Relaxed structures from a DFT study of a regular O atom near the interface of HfO2/SiO2 on Si(001)

They can include metastable forms and reference structures, such as a clean host or a free molecule. Learned potentials proposed many of the starting structures, and made any amorphous part.

A reaction's end (H5Hf33O130Si122, charge +1), relaxed in HSE06:
290
Lattice="10.8885 0 0 0 10.8885 0 1.0762 -0.3654 37.9438" pbc="T T T"
O 2.855 2.73 0.173
O 8.316 8.122 0.228
Si 4.033 3.853 0.284
Si 9.462 9.27 0.26
Si 1.593 1.732 0.418
Si 2.004 7.057 0.365
Si 4.101 9.398 0.414
Si 7.199 6.977 0.493
Si 7.509 1.803 0.569
Si 9.175 3.58 0.613
Si 0.242 8.151 1.535
Si 2.826 0.058 1.614
Si 8.484 0.023 1.706
Si 5.673 2.785 1.652
Si 3.026 5.468 1.706
Si 5.629 8.202 1.735
Si 0.099 2.767 1.849
Si 8.304 5.39 1.796
Si 4.27 1.384 2.969
Si 9.783 6.8 2.986
Si 1.526 9.535 2.988
Si 7.031 9.58 3.033
Si 1.558 4.166 3.055
Si 4.337 6.81 3.113
Si 9.78 1.298 3.183
Si 6.922 4.109 3.151
Si 8.4 8.174 4.35
Si 5.628 0.033 4.369
Si 2.923 2.748 4.358
Si 8.346 2.71 4.423
Si 0.211 5.495 4.424
Si 2.909 8.195 4.37
Si 5.636 5.475 4.516
Si 0.253 10.841 4.478
Si 4.281 9.55 5.744
Si 1.601 1.381 5.765
Si 6.978 1.369 5.765
Si 4.244 4.09 5.781
Si 9.729 4.097 5.754
Si 7.048 6.846 5.779
Si 1.563 6.853 5.763
Si 9.729 9.505 5.775
Si 2.945 0.028 7.132
Si 8.36 0.004 7.093
Si 0.208 2.732 7.109
Si 5.631 2.739 7.112
Si 2.904 5.48 7.111
Si 8.379 5.456 7.128
Si 5.658 8.2 7.115
Si 11.086 8.167 7.139
Si 4.309 1.39 8.493
Si 9.712 1.368 8.456
Si 1.557 4.12 8.462
Si 6.994 4.089 8.469
Si 4.288 6.818 8.464
Si 9.723 6.815 8.497
Si 1.562 9.542 8.468
Si 7.026 9.553 8.481
Si 5.693 0.042 9.832
Si 11.052 -0.014 9.807
Si 8.339 2.717 9.826
Si 2.949 2.79 9.808
Si 11.068 5.442 9.829
Si 5.642 5.453 9.828
Si 2.943 8.194 9.819
Si 8.363 8.183 9.855
Si 1.558 1.39 11.047
Si 1.528 6.847 11.139
Si 4.312 4.119 11.239
Si 9.678 4.09 11.168
Si 6.981 6.814 11.195
Si 9.696 9.548 11.245
Si 4.342 9.563 11.153
Si 7.016 1.375 11.262
Si 2.972 0.105 12.376
Si 11.055 2.659 12.405
Si 2.872 5.506 12.498
Si 5.652 2.73 12.64
Si 8.355 5.483 12.551
Si 5.696 8.224 12.581
Si 11.101 8.184 12.555
Si 8.318 -0.026 12.668
Si 1.516 4.038 13.694
Si 1.694 9.603 13.709
Si 4.046 7.079 13.829
Si 4.274 1.312 13.926
Si 9.818 1.288 13.894
Si 9.746 6.817 13.924
Si 7.12 4.03 13.973
Si 7.006 9.496 14.138
H 4.889 5.924 14.494
Si 0.583 0.166 15.142
Si 2.622 2.524 15.056
Si 10.942 5.179 15.068
Si 8.798 2.901 15.194
Si 3.281 8.825 15.25
Si 5.115 10.416 15.24
Si 6.106 5.545 15.449
Si 8.266 7.876 15.44
O 1.564 1.393 15.572
O 9.856 4.069 15.658
O 7.019 6.826 15.678
H 0.84 5.804 16.151
O 3.032 3.343 16.393
O 8.204 2.155 16.512
O 11.208 10.241 16.537
H 5.391 -0.049 16.64
O 5.186 5.378 16.747
O 2.486 8.66 16.684
O 8.891 8.073 16.942
Si 1.274 9.369 17.541
O 6.487 3.51 17.853
Si 7.879 2.686 18.012
Si 2.572 3.377 17.95
O 10.028 5.913 17.98
O 1.065 3.996 18.074
Si 5.331 4.594 18.167
Si 9.779 7.499 18.199
O 11.214 8.244 18.193
O 2.651 1.89 18.54
O 9.226 3.475 18.474
O 3.829 4.186 18.618
Si 10.496 4.501 18.657
O 1.953 10.267 18.689
O 7.457 1.486 18.97
O 5.973 5.516 19.312
Si 2.059 0.767 19.532
O 9.013 7.751 19.622
O 11.447 1.274 19.894
O 6.665 10.067 19.982
O 10.705 4.742 20.219
Si 7.533 0.533 20.267
O 9.131 0.261 20.439
Si 6.393 5.175 20.848
O 2.936 0.604 20.863
Si 10.387 1.035 21.067
O 7.827 4.512 21.109
Si 9.2 7.991 21.227
Hf 5.993 8.803 21.328
O 5.273 4.159 21.457
O 6.386 6.661 21.506
O 7.076 1.202 21.648
O 10.371 8.944 21.594
O 3.251 5.766 21.677
O 4.145 8.231 21.846
O 10.036 2.42 21.902
Hf 9.719 4.468 21.855
O 7.862 8.567 22.047
O 9.312 6.577 22.063
O 2.85 3.156 22.185
Si 3.881 4.378 22.216
O 1.556 7.708 22.157
O 11.035 0.279 22.343
Si 3.019 7.2 22.373
O 5.4 10.274 22.591
Hf 3.141 1.045 22.792
Hf 0.698 9.237 23.133
O 11.283 4.816 23.16
Hf 7.586 6.656 23.343
O 2.593 9.965 23.281
Hf 6.579 0.857 23.545
O 4.892 1.95 23.585
O 1.584 1.823 23.729
O 6.474 5.029 23.828
O 3.837 4.615 23.865
Hf 10.437 1.547 23.969
O 8.406 1.995 24.009
O 8.859 4.878 23.95
O 3.358 7.232 24.044
O 5.881 7.632 24.035
Hf 4.437 9.214 24.149
Hf 1.842 3.835 24.195
Hf 10.429 6.041 24.75
O 11.466 7.834 24.666
O 10.64 10.615 24.742
O 8.737 7.453 24.794
O 6.22 10.167 24.906
Hf 7.497 3.62 25.023
Hf 5.044 5.935 24.996
O 3.711 0.339 25.068
O 11.005 3.073 25.268
O 6.576 1.69 25.537
O 1.379 5.492 25.469
Hf 4.539 2.202 25.721
O 2.713 3.012 25.904
O 5.584 4.021 25.93
Hf 2.158 7.325 26.023
O 3.71 8.785 26.039
O 6.699 6.281 26.329
O 3.758 6.039 26.513
O 8.607 9.776 26.531
O 9.788 6.004 26.619
Hf 6.825 -0.238 26.772
Hf 8.302 7.593 26.797
Hf 10.526 10.436 26.801
O 1.455 0.781 26.863
O 7.985 3.765 26.916
O 1.281 9.128 26.88
Hf 3.016 10.481 26.925
O 9.927 1.465 27.049
Hf 0.935 2.718 27.177
O 4.691 0.904 27.352
O 6.508 8.828 27.571
Hf 6.511 4.93 27.903
O 9.975 7.942 28.03
O 1.945 6.91 28.074
O 7.259 1.149 28.192
O 10.384 3.922 28.212
O 2.241 3.792 28.329
Hf 8.87 2.506 28.389
O 4.91 3.686 28.465
Hf 3.379 5.475 28.5
O 8.023 6.186 28.552
Hf 9.955 5.864 28.76
O 5.218 6.404 28.852
O 2.77 9.727 28.881
O 10.622 10.336 28.876
Hf 0.833 8.518 28.984
Hf 5.594 1.891 29.211
O 0.921 1.875 29.363
O 7.297 3.477 29.415
Hf 5.769 8.341 29.401
O 5.402 10.492 29.652
O 3.729 1.518 29.906
O 11.067 6.943 30.119
Hf 2.353 2.978 30.213
O 9.266 1.88 30.275
O 2.897 5.112 30.383
O 7.378 8.224 30.386
Hf 3.609 10.377 30.531
Hf 10.891 0.492 30.59
O 9.542 4.656 30.767
O 4.415 8.493 30.905
O 0.904 9.366 30.889
O 5.855 2.5 31.25
Hf 7.927 3.249 31.406
O 1.942 0.858 31.611
O 1.064 3.696 31.672
Si 10.585 4.504 31.98
Si 7.716 8.416 31.951
O 3.511 3.395 32.069
O 7.074 4.927 32.1
Hf 11.163 7.871 32.145
O 9.175 7.854 32.205
O 9.881 0.103 32.284
O 2.404 7.221 32.265
O 7.468 9.959 32.333
Si 4.828 2.602 32.517
Hf 2.521 5.197 32.464
O 7.82 1.716 32.643
O 11.246 5.821 32.623
O 3.21 9.848 32.704
O 6.512 7.596 32.768
Si 8.414 0.256 32.933
O 4.247 1.125 32.886
Si 2.739 0.48 32.999
O 4.735 5.962 32.958
Hf 4.061 7.964 32.966
O 9.781 3.6 33.095
Si 6.382 5.948 33.105
O 5.428 3.308 33.858
O 11.188 8.715 33.94
O 1.919 0.787 34.319
O 2.439 5.219 34.426
O 7.188 5.847 34.521
O 8.268 0.075 34.557
Si 9.989 3.442 34.75
O 3.421 7.634 34.825
O 11.511 2.887 35.105
O 8.8 2.509 35.276
O 9.63 4.91 35.309
O 9.264 7.461 35.264
O 3.487 2.526 35.352
Si 5.11 2.788 35.381
Si 2.448 6.471 35.441
Si 10.756 8.139 35.37
O 6.204 1.573 35.529
Si 1.955 1.952 35.454
Si 8.484 6.061 35.484
Si 7.815 1.248 35.565
O 11.834 6.998 35.748
O 5.431 3.79 36.631
O 10.796 9.221 36.615
O 1.866 1.257 36.918
O 2.874 5.903 36.908
O 7.859 6.004 36.984
O 8.147 0.794 37.072
H 5.825 9.605 37.149
H 10.736 3.641 37.231
O 4.089 7.904 37.9

A reaction's end (H5Hf33O130Si122, charge +1), relaxed in HSE06:
290
Lattice="10.8885 0 0 0 10.8885 0 1.0762 -0.3654 37.9438" pbc="T T T"
O 2.855 2.711 0.168
O 8.318 8.102 0.226
Si 4.032 3.835 0.291
Si 9.461 9.253 0.269
Si 1.592 1.716 0.419
Si 2.002 7.04 0.371
Si 4.101 9.38 0.429
Si 7.198 6.961 0.499
Si 7.506 1.785 0.575
Si 9.172 3.561 0.622
Si 0.24 8.131 1.546
Si 2.822 0.04 1.622
Si 8.479 0.003 1.715
Si 5.669 2.764 1.66
Si 3.023 5.448 1.714
Si 5.628 8.18 1.746
Si 8.3 5.371 1.803
Si 0.098 2.745 1.855
Si 4.266 1.364 2.98
Si 9.779 6.779 2.997
Si 1.523 9.516 3
Si 7.029 9.558 3.046
Si 1.556 4.144 3.065
Si 4.336 6.786 3.126
Si 9.778 1.278 3.192
Si 6.919 4.089 3.16
Si 5.623 0.01 4.38
Si 2.92 2.725 4.373
Si 8.343 2.69 4.434
Si 0.207 5.472 4.435
Si 8.397 8.15 4.366
Si 2.906 8.173 4.381
Si 5.636 5.451 4.532
Si 0.249 10.82 4.492
Si 6.974 1.347 5.774
Si 1.599 1.358 5.784
Si 4.242 4.065 5.798
Si 9.726 4.074 5.768
Si 1.56 6.83 5.774
Si 7.049 6.82 5.8
Si 4.277 9.526 5.757
Si 9.726 9.481 5.791
Si 8.353 -0.02 7.105
Si 0.203 2.712 7.125
Si 5.628 2.711 7.128
Si 2.9 5.457 7.126
Si 5.651 8.174 7.131
Si 2.942 0.001 7.152
Si 8.384 5.431 7.154
Si 11.085 8.142 7.155
Si 9.707 1.342 8.468
Si 4.308 1.36 8.515
Si 1.552 4.102 8.481
Si 6.99 4.061 8.487
Si 4.278 6.796 8.486
Si 9.734 6.79 8.526
Si 1.558 9.514 8.49
Si 7.019 9.529 8.493
Si 11.043 -0.041 9.822
Si 8.334 2.682 9.842
Si 2.942 2.765 9.819
Si 5.636 5.428 9.842
Si 5.686 0.003 9.859
Si 11.09 5.43 9.873
Si 2.932 8.168 9.853
Si 8.36 8.162 9.866
Si 1.554 1.36 11.059
Si 4.304 4.087 11.248
Si 9.68 4.061 11.172
Si 1.555 6.82 11.218
Si 6.975 6.797 11.199
Si 4.34 9.522 11.19
Si 7.022 1.324 11.284
Si 9.693 9.518 11.264
Si 2.956 0.074 12.396
Si 11.048 2.63 12.413
Si 8.34 5.449 12.537
Si 5.655 2.699 12.627
Si 2.945 5.497 12.571
Si 5.675 8.164 12.613
Si 11.081 8.167 12.6
Si 8.321 -0.075 12.707
Si 1.5 4.042 13.679
Si 1.659 9.608 13.753
Si 4.27 1.299 13.929
Si 9.79 1.298 13.92
Si 9.682 6.795 13.942
Si 7.037 4.068 13.965
Si 4.215 6.917 14.013
Si 6.976 9.44 14.164
Si 2.612 2.537 15.03
Si 10.91 5.169 15.057
Si 0.578 0.206 15.179
Si 8.735 2.935 15.177
Si 5.868 5.731 15.16
Si 3.267 8.772 15.224
Si 5.083 10.386 15.24
Si 8.168 7.783 15.495
O 1.566 1.439 15.632
O 9.832 4.061 15.66
O 6.965 6.699 15.864
H 0.817 5.787 16.141
O 3.058 3.427 16.377
H 4.151 4.646 16.35
O 8.179 2.166 16.507
H 5.362 -0.078 16.641
O 4.971 5.175 16.614
O 11.223 10.271 16.575
O 2.487 8.639 16.69
O 8.86 8.055 16.959
Si 1.283 9.355 17.541
O 6.52 3.565 17.854
Si 7.896 2.693 18.006
Si 2.556 3.351 17.951
O 10.027 5.908 17.988
O 1.072 3.987 18.078
Si 5.334 4.565 18.193
Si 9.77 7.497 18.198
O 11.204 8.239 18.187
O 2.655 1.852 18.481
O 9.248 3.457 18.482
O 3.834 4.146 18.623
Si 10.499 4.503 18.66
O 1.962 10.234 18.712
O 7.426 1.521 18.974
O 5.933 5.589 19.256
Si 2.071 0.749 19.517
O 9.008 7.754 19.624
O 0.583 1.29 19.884
O 6.669 10.089 19.974
O 10.722 4.747 20.219
Si 7.538 0.553 20.258
O 9.141 0.291 20.397
O 2.963 0.629 20.841
Si 6.394 5.228 20.803
Si 10.393 1.057 21.045
O 7.826 4.554 21.031
Si 9.195 8.01 21.222
Hf 5.99 8.838 21.325
O 5.272 4.206 21.4
O 6.387 6.7 21.472
O 10.363 8.965 21.59
O 7.097 1.209 21.651
O 3.246 5.794 21.653
Hf 9.708 4.487 21.84
O 4.142 8.256 21.82
O 10.03 2.44 21.878
O 7.859 8.59 22.045
O 9.307 6.595 22.059
O 1.553 7.733 22.143
O 2.869 3.175 22.154
Si 3.887 4.408 22.187
O 11.029 0.3 22.325
Si 3.018 7.227 22.355
O 5.383 10.309 22.586
Hf 3.158 1.066 22.773
O 11.277 4.825 23.141
Hf 0.697 9.261 23.124
Hf 7.583 6.686 23.337
O 2.592 9.991 23.266
Hf 6.584 0.874 23.546
O 4.901 1.975 23.58
O 1.591 1.846 23.697
O 3.84 4.643 23.834
O 6.473 5.053 23.801
O 8.855 4.896 23.932
Hf 10.441 1.569 23.95
O 8.411 2.021 23.999
O 3.357 7.258 24.026
O 5.877 7.657 24.015
Hf 4.431 9.242 24.145
Hf 1.849 3.855 24.174
Hf 10.428 6.058 24.734
O 11.465 7.854 24.654
O 10.645 10.64 24.729
O 8.737 7.471 24.784
O 6.227 10.181 24.897
Hf 7.495 3.642 25.011
Hf 5.044 5.954 24.979
O 3.719 0.352 25.059
O 11.014 3.087 25.251
O 1.382 5.51 25.445
O 6.581 1.706 25.532
Hf 4.543 2.215 25.719
O 2.719 3.031 25.881
O 5.583 4.039 25.905
Hf 2.157 7.341 26.011
O 3.711 8.8 26.033
O 6.703 6.293 26.309
O 3.758 6.054 26.496
O 8.614 9.792 26.523
O 9.794 6.019 26.605
Hf 6.829 -0.226 26.767
Hf 8.306 7.606 26.791
Hf 10.531 10.455 26.791
O 1.464 0.798 26.851
O 7.985 3.779 26.902
O 1.282 9.143 26.871
Hf 3.019 10.493 26.924
O 9.935 1.483 27.04
Hf 0.938 2.733 27.164
O 4.697 0.911 27.344
O 6.516 8.837 27.564
Hf 6.514 4.943 27.89
O 9.975 7.951 28.025
O 1.946 6.922 28.061
O 7.266 1.161 28.183
O 10.388 3.937 28.199
O 2.249 3.801 28.314
Hf 8.874 2.521 28.382
O 4.917 3.691 28.441
Hf 3.379 5.487 28.488
O 8.025 6.198 28.537
Hf 9.958 5.877 28.754
O 5.22 6.413 28.836
O 2.772 9.741 28.877
O 10.626 10.348 28.864
Hf 0.833 8.53 28.979
Hf 5.601 1.904 29.205
O 0.924 1.888 29.352
O 7.3 3.491 29.406
Hf 5.772 8.35 29.396
O 5.41 10.501 29.642
O 3.735 1.529 29.894
O 11.073 6.951 30.109
Hf 2.357 2.989 30.203
O 9.27 1.891 30.264
O 2.904 5.12 30.369
O 7.379 8.224 30.382
Hf 3.618 10.388 30.527
Hf 10.895 0.503 30.583
O 9.546 4.666 30.76
O 4.42 8.503 30.898
O 0.898 9.375 30.882
O 5.857 2.512 31.243
Hf 7.931 3.26 31.402
O 1.944 0.866 31.6
O 1.068 3.706 31.661
Si 7.719 8.421 31.947
Si 10.589 4.512 31.974
O 3.515 3.403 32.06
O 7.076 4.936 32.096
Hf 11.166 7.88 32.146
O 9.178 7.859 32.197
O 9.883 0.114 32.273
O 2.407 7.23 32.258
O 7.473 9.966 32.322
Si 4.831 2.61 32.512
Hf 2.526 5.205 32.459
O 7.821 1.722 32.63
O 11.25 5.829 32.616
O 3.209 9.854 32.695
O 6.516 7.604 32.767
Si 8.416 0.263 32.926
O 4.248 1.129 32.868
Si 2.739 0.487 32.991
O 4.737 5.969 32.95
Hf 4.063 7.971 32.967
O 9.786 3.605 33.087
Si 6.385 5.955 33.104
O 5.427 3.309 33.856
O 11.184 8.718 33.941
O 1.92 0.79 34.311
O 2.445 5.222 34.417
O 8.271 0.078 34.548
O 7.189 5.85 34.519
Si 9.992 3.442 34.746
O 3.422 7.634 34.821
O 11.514 2.886 35.099
O 3.488 2.522 35.346
O 8.802 2.508 35.266
O 9.631 4.909 35.304
O 9.263 7.459 35.262
Si 5.112 2.785 35.382
Si 2.451 6.469 35.44
Si 10.755 8.136 35.373
O 6.207 1.57 35.52
Si 1.956 1.949 35.454
Si 8.484 6.059 35.487
Si 7.819 1.247 35.563
O 11.834 6.993 35.736
O 5.432 3.78 36.636
O 10.798 9.21 36.623
O 1.868 1.25 36.913
O 2.873 5.898 36.904
O 7.859 5.994 36.984
O 8.152 0.79 37.067
H 10.726 3.617 37.235
H 5.826 9.588 37.165
O 4.09 7.886 37.907
